Relaxed surfaces of KNaSn2Cl6 (R3)

Miller indices refer to the conventional cell with roughly a = 7.6 Å, c = 18.8 Å. A slab's termination, or an adsorbate's site, needn't be the most stable one. Unless it was free, the lattice is the bulk crystal's, which may come from another functional.

A (10-14) slab (18 Cl, 3 K, 3 Na and 6 Sn atoms), relaxed in r2SCAN+rVV10 with the first 10 atoms held:
30
Lattice="7.6579 0 0 0 10.6256 0 0 0 26.3571" pbc="T T F"
Sn 3.829 5.621 11.457
Sn 3.829 0.197 11.624
Cl 2.955 3.201 11.823
Cl 5.06 8.517 11.964
Cl 1.715 9.79 12.812
Cl 5.834 4.833 12.91
Cl 2.697 6.092 13.749
Cl 4.712 0.939 13.994
Na 3.829 3.568 14.538
K 3.829 8.64 14.9
Sn 7.51 0.146 8.014
Sn 0.173 5.546 8.024
Cl 1.301 3.313 8.32
Cl 6.385 8.541 8.324
Cl 5.721 4.627 9.01
Cl 1.922 9.866 9.079
Cl 6.643 0.709 10.374
Cl 0.929 6.239 10.406
Na 7.615 8.737 10.871
K 0.051 3.358 11.114
Sn 7.654 0.327 15.12
Sn 7.631 5.509 15.233
Cl 6.865 8.433 15.226
Cl 1.235 3.158 15.528
Cl 5.53 4.574 16.498
Cl 1.981 10.285 16.686
Cl 6.389 0.442 17.493
Cl 0.865 6.102 17.734
Na 0.118 8.668 17.722
K 7.575 3.144 18.22
